Relaxed crystal structures

Mn2Au3Si (P63/mmc), relaxed in r2SCAN:
{"group": "P6_3/mmc", "cell": {"a": 4.326, "c": 12.536}, "sites": [["Mn", "4e", 0, 0, 0.1299], ["Au", "2c", "1/3", "2/3", 0.25], ["Au", "4f", "1/3", "2/3", 0.546], ["Si", "2d", "1/3", "2/3", 0.75]]}

Mn2Au3Si (Cmcm), relaxed in r2SCAN:
{"group": "Cmcm", "cell": {"a": 3.375, "b": 32.534, "c": 3.579}, "sites": [["Si", "4c", 0, 0.022, 0.25], ["Mn", "4c", 0, 0.4484, 0.25], ["Au", "4c", 0, 0.097, 0.25], ["Au", "4c", 0, 0.3581, 0.25], ["Mn", "4c", 0, 0.185, 0.25], ["Au", "4c", 0, 0.2728, 0.25]]}

Mn2Au3Si (P4/nmm), relaxed in r2SCAN:
{"group": "P4/nmm", "origin": 1, "cell": {"a": 3.461, "c": 16.106}, "sites": [["Si", "2a", 0, 0, 0], ["Mn", "2c", 0, 0.5, 0.109], ["Au", "2c", 0.5, 0, 0.1872], ["Au", "2c", 0, 0.5, 0.2811], ["Mn", "2c", 0.5, 0, 0.368], ["Au", "2c", 0, 0.5, 0.4538]]}

Mn2Au3Si (P4/nmm), relaxed in r2SCAN:
{"group": "P4/nmm", "origin": 1, "cell": {"a": 4.097, "c": 11.593}, "sites": [["Mn", "2a", 0, 0, 0], ["Si", "2c", 0, 0.5, 0.1619], ["Au", "2c", 0.5, 0, 0.1543], ["Au", "4f", 0, 0, 0.3373], ["Mn", "2c", 0, 0.5, 0.5012]]}

Mn2Au3Si (P21/m), relaxed in r2SCAN:
{"group": "P2_1/m", "cell": {"a": 6.141, "b": 3.95, "c": 8.256, "beta": 79.61}, "sites": [["Mn", "2e", 0.0584, 0.25, 0.7525], ["Mn", "2e", 0.561, 0.25, 0.7742], ["Au", "2e", 0.209, 0.25, 0.0711], ["Au", "2e", 0.6419, 0.25, 0.409], ["Si", "2e", 0.7364, 0.25, 0.1065], ["Au", "2e", 0.1512, 0.25, 0.4124]]}

MnSi2 (Cmcm), relaxed in r2SCAN:
{"group": "Cmcm", "cell": {"a": 3.215, "b": 11.524, "c": 3.831}, "sites": [["Mn", "4c", 0, 0.1012, 0.25], ["Si", "4c", 0, 0.4359, 0.25], ["Si", "4c", 0, 0.7609, 0.25]]}

Mn2Au3Si (P21/m), relaxed in r2SCAN:
{"group": "P2_1/m", "cell": {"a": 6.435, "b": 3.634, "c": 52.193, "beta": 91.76}, "sites": [["Si", "2e", 0.5695, 0.75, 0.0109], ["Si", "2e", 0.936, 0.75, 0.0109], ["Si", "2e", 0.0762, 0.75, 0.0531], ["Si", "2e", 0.4501, 0.75, 0.0531], ["Si", "2e", 0.5719, 0.25, 0.078], ["Si", "2e", 0.9668, 0.25, 0.078], ["Mn", "2e", 0.2752, 0.75, 0.0999], ["Mn", "2e", 0.776, 0.75, 0.1053], ["Au", "2e", 0.0434, 0.25, 0.1267], ["Au", "2e", 0.5197, 0.25, 0.1268], ["Au", "2e", 0.2889, 0.75, 0.1573], ["Au", "2e", 0.7892, 0.75, 0.1574], ["Mn", "2e", 0.0452, 0.25, 0.1829], ["Mn", "2e", 0.5457, 0.25, 0.1829], ["Au", "2e", 0.3025, 0.75, 0.2111], ["Au", "2e", 0.8025, 0.75, 0.2112], ["Mn", "2e", 0.0593, 0.25, 0.2392], ["Mn", "2e", 0.5599, 0.25, 0.2392], ["Au", "2e", 0.3161, 0.75, 0.2649], ["Au", "2e", 0.8161, 0.75, 0.2651], ["Au", "2e", 0.0737, 0.25, 0.2947], ["Au", "2e", 0.5734, 0.25, 0.2947], ["Mn", "2e", 0.3301, 0.75, 0.3205], ["Mn", "2e", 0.83, 0.75, 0.3205], ["Au", "2e", 0.0871, 0.25, 0.3486], ["Au", "2e", 0.5872, 0.25, 0.3486], ["Mn", "2e", 0.3442, 0.75, 0.3767], ["Mn", "2e", 0.8442, 0.75, 0.3767], ["Au", "2e", 0.1007, 0.25, 0.4025], ["Au", "2e", 0.6006, 0.25, 0.4025], ["Au", "2e", 0.3581, 0.75, 0.432], ["Au", "2e", 0.858, 0.75, 0.432], ["Mn", "2e", 0.1147, 0.25, 0.4586], ["Mn", "2e", 0.6147, 0.25, 0.4586], ["Au", "2e", 0.3714, 0.75, 0.4854], ["Au", "2e", 0.8714, 0.75, 0.4854]]}

Mn2Au3Si (P21/m), relaxed in r2SCAN:
{"group": "P2_1/m", "cell": {"a": 6.387, "b": 3.63, "c": 54.302, "beta": 91.75}, "sites": [["Mn", "2e", 0.0681, 0.25, 0.2735], ["Mn", "2e", 0.0816, 0.25, 0.3276], ["Mn", "2e", 0.1351, 0.25, 0.5394], ["Mn", "2e", 0.1487, 0.25, 0.5936], ["Mn", "2e", 0.2017, 0.25, 0.8052], ["Mn", "2e", 0.2153, 0.25, 0.8585], ["Mn", "2e", 0.5681, 0.25, 0.2735], ["Mn", "2e", 0.5816, 0.25, 0.3276], ["Mn", "2e", 0.635, 0.25, 0.5394], ["Mn", "2e", 0.6487, 0.25, 0.5936], ["Mn", "2e", 0.7018, 0.25, 0.8053], ["Mn", "2e", 0.7155, 0.25, 0.8591], ["Au", "2e", 0.024, 0.25, 0.1158], ["Au", "2e", 0.0411, 0.25, 0.1674], ["Au", "2e", 0.0548, 0.25, 0.2196], ["Au", "2e", 0.0951, 0.25, 0.3814], ["Au", "2e", 0.1081, 0.25, 0.4335], ["Au", "2e", 0.1213, 0.25, 0.4856], ["Au", "2e", 0.1622, 0.25, 0.6474], ["Au", "2e", 0.1752, 0.25, 0.6995], ["Au", "2e", 0.1881, 0.25, 0.7515], ["Au", "2e", 0.5328, 0.25, 0.1158], ["Au", "2e", 0.5413, 0.25, 0.1674], ["Au", "2e", 0.5543, 0.25, 0.2196], ["Au", "2e", 0.5951, 0.25, 0.3814], ["Au", "2e", 0.6081, 0.25, 0.4335], ["Au", "2e", 0.6213, 0.25, 0.4856], ["Au", "2e", 0.6622, 0.25, 0.6474], ["Au", "2e", 0.6752, 0.25, 0.6995], ["Au", "2e", 0.6881, 0.25, 0.7515], ["Si", "2e", 0.053, 0.25, 0.9487], ["Si", "2e", 0.0843, 0.25, 0.0724], ["Si", "2e", 0.4206, 0.25, 0.9487], ["Si", "2e", 0.453, 0.25, 0.0724], ["Si", "2e", 0.5627, 0.25, 0.9892], ["Si", "2e", 0.9318, 0.25, 0.9892]]}

Mn2Au3Si (Cmcm), relaxed in r2SCAN:
{"group": "Cmcm", "cell": {"a": 3.217, "b": 35.818, "c": 3.618}, "sites": [["Si", "4c", 0, 0.0197, 0.25], ["Au", "4c", 0, 0.5708, 0.25], ["Mn", "4c", 0, 0.89, 0.25], ["Au", "4c", 0, 0.6494, 0.25], ["Mn", "4c", 0, 0.8091, 0.25], ["Au", "4c", 0, 0.7282, 0.25]]}

Mn2Au3Si (Fd-3m), relaxed in r2SCAN:
{"group": "Fd-3m", "origin": 2, "cell": {"a": 11.465}, "sites": [["Si", "16d", 0.5, 0.5, 0.5], ["Mn", "32e", 0.2911, 0.2911, 0.2911], ["Au", "48f", 0.315, 0.125, 0.125]]}

Mn2Au3Si (P21/m), relaxed in r2SCAN:
{"group": "P2_1/m", "cell": {"a": 6.381, "b": 3.618, "c": 18.779, "beta": 94.9}, "sites": [["Si", "2e", 0.5743, 0.75, 0.0303], ["Si", "2e", 0.9408, 0.75, 0.0302], ["Au", "2e", 0.0427, 0.75, 0.1561], ["Au", "2e", 0.5346, 0.75, 0.156], ["Mn", "2e", 0.3073, 0.25, 0.2305], ["Mn", "2e", 0.8069, 0.25, 0.229], ["Au", "2e", 0.0765, 0.75, 0.3062], ["Au", "2e", 0.5762, 0.75, 0.3062], ["Mn", "2e", 0.3464, 0.25, 0.3858], ["Mn", "2e", 0.8462, 0.25, 0.3855], ["Au", "2e", 0.1143, 0.75, 0.4579], ["Au", "2e", 0.6146, 0.75, 0.4579]]}

Mn2Au3Si (P21), relaxed in r2SCAN:
{"group": "P2_1", "cell": {"a": 4.693, "b": 4.701, "c": 33.762, "beta": 93.71}, "sites": [["Mn", "2a", 0.0224, 0, 0.0667], ["Mn", "2a", 0.0914, 0.2528, 0.4528], ["Mn", "2a", 0.1116, 0.4983, 0.1999], ["Mn", "2a", 0.1646, 0.2404, 0.5859], ["Mn", "2a", 0.2917, 0.4616, 0.3859], ["Mn", "2a", 0.391, 0.4694, 0.5199], ["Mn", "2a", 0.4262, 0.5094, 0.8001], ["Mn", "2a", 0.4608, 0.0076, 0.9334], ["Au", "2a", 0.0191, 0.4999, 0.0243], ["Au", "2a", 0.0588, 0.9989, 0.1575], ["Au", "2a", 0.0615, 0.4993, 0.109], ["Au", "2a", 0.0806, 0.9955, 0.2428], ["Au", "2a", 0.1064, 0.9872, 0.3408], ["Au", "2a", 0.1795, 0.4916, 0.2912], ["Au", "2a", 0.2945, 0.0281, 0.6647], ["Au", "2a", 0.3543, 0.0107, 0.7572], ["Au", "2a", 0.4131, 0.0089, 0.8424], ["Au", "2a", 0.4095, 0.5141, 0.71], ["Au", "2a", 0.4606, 0.5084, 0.891], ["Au", "2a", 0.4967, 0.5076, 0.9757], ["Si", "2a", 0.0911, 0.766, 0.4782], ["Si", "2a", 0.2075, 0.7288, 0.6071], ["Si", "2a", 0.3555, 0.9488, 0.4106], ["Si", "2a", 0.4315, 0.9578, 0.5446]]}
